Relaxed crystal structures

LaPd15Bi4 (P4/mmm), relaxed in r2SCAN:
{"group": "P4/mmm", "cell": {"a": 4.145, "c": 20.381}, "sites": [["La", "1a", 0, 0, 0], ["Pd", "1c", 0.5, 0.5, 0], ["Pd", "2e", 0, 0.5, 0.5], ["Pd", "2h", 0.5, 0.5, 0.2056], ["Pd", "2h", 0.5, 0.5, 0.4013], ["Pd", "4i", 0, 0.5, 0.1047], ["Pd", "4i", 0, 0.5, 0.3023], ["Bi", "2g", 0, 0, 0.2023], ["Bi", "2g", 0, 0, 0.4008]]}

Ca4LaPd15 (P4/mmm), relaxed in r2SCAN:
{"group": "P4/mmm", "cell": {"a": 4.125, "c": 20.441}, "sites": [["La", "1a", 0, 0, 0], ["Pd", "1c", 0.5, 0.5, 0], ["Pd", "2e", 0, 0.5, 0.5], ["Pd", "2h", 0.5, 0.5, 0.2033], ["Pd", "2h", 0.5, 0.5, 0.4017], ["Pd", "4i", 0, 0.5, 0.1036], ["Pd", "4i", 0, 0.5, 0.3028], ["Ca", "2g", 0, 0, 0.2042], ["Ca", "2g", 0, 0, 0.4013]]}

Na4CaPd15 (P4/mmm), relaxed in r2SCAN:
{"group": "P4/mmm", "cell": {"a": 3.994, "c": 19.936}, "sites": [["Ca", "1a", 0, 0, 0], ["Pd", "1c", 0.5, 0.5, 0], ["Pd", "2e", 0, 0.5, 0.5], ["Pd", "2h", 0.5, 0.5, 0.2041], ["Pd", "2h", 0.5, 0.5, 0.4016], ["Pd", "4i", 0, 0.5, 0.1053], ["Pd", "4i", 0, 0.5, 0.3031], ["Na", "2g", 0, 0, 0.2043], ["Na", "2g", 0, 0, 0.4016]]}

NaLa4Pd15 (P4/mmm), relaxed in r2SCAN:
{"group": "P4/mmm", "cell": {"a": 4.19, "c": 41.018}, "sites": [["Na", "2g", 0, 0, 0.0446], ["La", "2g", 0, 0, 0.1399], ["La", "2g", 0, 0, 0.2434], ["La", "2g", 0, 0, 0.346], ["La", "2g", 0, 0, 0.4486], ["Pd", "2f", 0, 0.5, 0], ["Pd", "2e", 0, 0.5, 0.5], ["Pd", "2h", 0.5, 0.5, 0.0446], ["Pd", "2h", 0.5, 0.5, 0.1409], ["Pd", "2h", 0.5, 0.5, 0.2431], ["Pd", "2h", 0.5, 0.5, 0.3459], ["Pd", "2h", 0.5, 0.5, 0.4486], ["Pd", "4i", 0, 0.5, 0.0902], ["Pd", "4i", 0, 0.5, 0.1921], ["Pd", "4i", 0, 0.5, 0.2946], ["Pd", "4i", 0, 0.5, 0.3973]]}

KLa4Pd15 (P4/mmm), relaxed in r2SCAN:
{"group": "P4/mmm", "cell": {"a": 4.203, "c": 41.826}, "sites": [["K", "2g", 0, 0, 0.0496], ["La", "2g", 0, 0, 0.1477], ["La", "2g", 0, 0, 0.249], ["La", "2g", 0, 0, 0.3494], ["La", "2g", 0, 0, 0.4498], ["Pd", "2f", 0, 0.5, 0], ["Pd", "2e", 0, 0.5, 0.5], ["Pd", "2h", 0.5, 0.5, 0.0488], ["Pd", "2h", 0.5, 0.5, 0.1491], ["Pd", "2h", 0.5, 0.5, 0.249], ["Pd", "2h", 0.5, 0.5, 0.3494], ["Pd", "2h", 0.5, 0.5, 0.4498], ["Pd", "4i", 0, 0.5, 0.0998], ["Pd", "4i", 0, 0.5, 0.1991], ["Pd", "4i", 0, 0.5, 0.2992], ["Pd", "4i", 0, 0.5, 0.3996]]}

Y4RhPd15 (P4/mmm), relaxed in r2SCAN:
{"group": "P4/mmm", "cell": {"a": 4.066, "c": 40.348}, "sites": [["Y", "2g", 0, 0, 0.0495], ["Y", "2g", 0, 0, 0.1525], ["Pd", "2g", 0, 0, 0.2495], ["Y", "2g", 0, 0, 0.3466], ["Y", "2g", 0, 0, 0.4491], ["Rh", "2f", 0, 0.5, 0], ["Pd", "2e", 0, 0.5, 0.5], ["Pd", "2h", 0.5, 0.5, 0.0504], ["Pd", "2h", 0.5, 0.5, 0.1521], ["Pd", "2h", 0.5, 0.5, 0.2494], ["Pd", "2h", 0.5, 0.5, 0.3467], ["Pd", "2h", 0.5, 0.5, 0.4487], ["Pd", "4i", 0, 0.5, 0.1012], ["Pd", "4i", 0, 0.5, 0.2027], ["Pd", "4i", 0, 0.5, 0.2961], ["Pd", "4i", 0, 0.5, 0.3978]]}

NaLa4Pd15 (R-3m), relaxed in r2SCAN:
{"group": "R-3m", "cell": {"a": 5.899, "c": 143.664}, "sites": [["Na", "6c", 0, 0, 0.0234], ["Na", "6c", 0, 0, 0.3259], ["La", "6c", 0, 0, 0.0732], ["La", "6c", 0, 0, 0.1242], ["La", "6c", 0, 0, 0.1752], ["La", "6c", 0, 0, 0.2262], ["La", "6c", 0, 0, 0.2773], ["La", "6c", 0, 0, 0.3722], ["La", "6c", 0, 0, 0.4235], ["La", "6c", 0, 0, 0.4745], ["Pd", "18h", 0.5054, 0.4946, 0.0231], ["Pd", "18h", 0.5003, 0.4997, 0.3256], ["Pd", "18h", 0.5, 0.5, 0.0732], ["Pd", "18h", 0.5, 0.5, 0.1242], ["Pd", "18h", 0.5, 0.5, 0.1752], ["Pd", "18h", 0.4999, 0.5001, 0.2262], ["Pd", "18h", 0.5001, 0.4999, 0.277], ["Pd", "18h", 0.5018, 0.4982, 0.3728], ["Pd", "18h", 0.5, 0.5, 0.4235], ["Pd", "18h", 0.5, 0.5, 0.4745]]}

Na4CaPd15 (P4/mmm), relaxed in BEEF-vdW:
{"group": "P4/mmm", "cell": {"a": 4.099, "c": 20.427}, "sites": [["Ca", "1a", 0, 0, 0], ["Pd", "1c", 0.5, 0.5, 0], ["Pd", "2e", 0, 0.5, 0.5], ["Pd", "2h", 0.5, 0.5, 0.2031], ["Pd", "2h", 0.5, 0.5, 0.4013], ["Pd", "4i", 0, 0.5, 0.1039], ["Pd", "4i", 0, 0.5, 0.3024], ["Na", "2g", 0, 0, 0.2033], ["Na", "2g", 0, 0, 0.4012]]}

NaLa4Pd15 (R-3m), relaxed in r2SCAN:
{"group": "R-3m", "cell": {"a": 5.899, "c": 35.936}, "sites": [["Na", "3a", 0, 0, 0], ["La", "6c", 0, 0, 0.2017], ["La", "6c", 0, 0, 0.3977], ["Pd", "9e", 0.5, 0, 0], ["Pd", "18h", 0.5006, 0.4994, 0.2], ["Pd", "18h", 0.5023, 0.4977, 0.3988]]}

NaLa4Pd15H (R3m), no spin, relaxed in r2SCAN:
{"group": "R3m", "cell": {"a": 5.904, "c": 36.085}, "sites": [["Na", "3a", 0, 0, 0.0001], ["La", "3a", 0, 0, 0.2011], ["La", "3a", 0, 0, 0.7983], ["La", "3a", 0, 0, 0.3991], ["La", "3a", 0, 0, 0.6011], ["Pd", "9b", 0.5028, 0.4972, 0], ["Pd", "9b", 0.5003, 0.4997, 0.2], ["Pd", "9b", 0.4993, 0.5007, 0.8], ["Pd", "9b", 0.5026, 0.4974, 0.3988], ["Pd", "9b", 0.4963, 0.5037, 0.6007], ["H", "3a", 0, 0, 0.3145]]}

NaLa4Pd15 (R3m), relaxed in r2SCAN:
{"group": "R3m", "cell": {"a": 5.389, "c": 135.127}, "sites": [["La", "3a", 0, 0, 0], ["La", "3a", 0, 0, 0.1997], ["La", "3a", 0, 0, 0.3985], ["La", "3a", 0, 0, 0.5961], ["La", "3a", 0, 0, 0.7958], ["Na", "3a", 0, 0, 0.0259], ["Na", "3a", 0, 0, 0.2255], ["Na", "3a", 0, 0, 0.4248], ["La", "3a", 0, 0, 0.6247], ["La", "3a", 0, 0, 0.8244], ["La", "3a", 0, 0, 0.1703], ["La", "3a", 0, 0, 0.3687], ["La", "3a", 0, 0, 0.5678], ["La", "3a", 0, 0, 0.7675], ["La", "3a", 0, 0, 0.9706], ["Pd", "3a", 0, 0, 0.097], ["Pd", "3a", 0, 0, 0.2974], ["Pd", "3a", 0, 0, 0.4972], ["Pd", "3a", 0, 0, 0.6973], ["Pd", "3a", 0, 0, 0.8972], ["Pd", "3a", 0, 0, 0.0637], ["Pd", "3a", 0, 0, 0.2639], ["Pd", "3a", 0, 0, 0.4636], ["Pd", "3a", 0, 0, 0.6641], ["Pd", "3a", 0, 0, 0.8638], ["Pd", "3a", 0, 0, 0.1304], ["Pd", "3a", 0, 0, 0.331], ["Pd", "3a", 0, 0, 0.5307], ["Pd", "3a", 0, 0, 0.7306], ["Pd", "3a", 0, 0, 0.9307], ["Pd", "9b", 0.4993, 0.5007, 0.0144], ["Pd", "9b", 0.4995, 0.5005, 0.2142], ["Pd", "9b", 0.4994, 0.5006, 0.414], ["Pd", "9b", 0.4989, 0.5011, 0.6141], ["Pd", "9b", 0.4989, 0.5011, 0.8139], ["Pd", "9b", 0.5009, 0.4991, 0.1805], ["Pd", "9b", 0.5007, 0.4993, 0.3805], ["Pd", "9b", 0.5008, 0.4992, 0.5804], ["Pd", "9b", 0.5008, 0.4992, 0.7801], ["Pd", "9b", 0.501, 0.499, 0.9808]]}
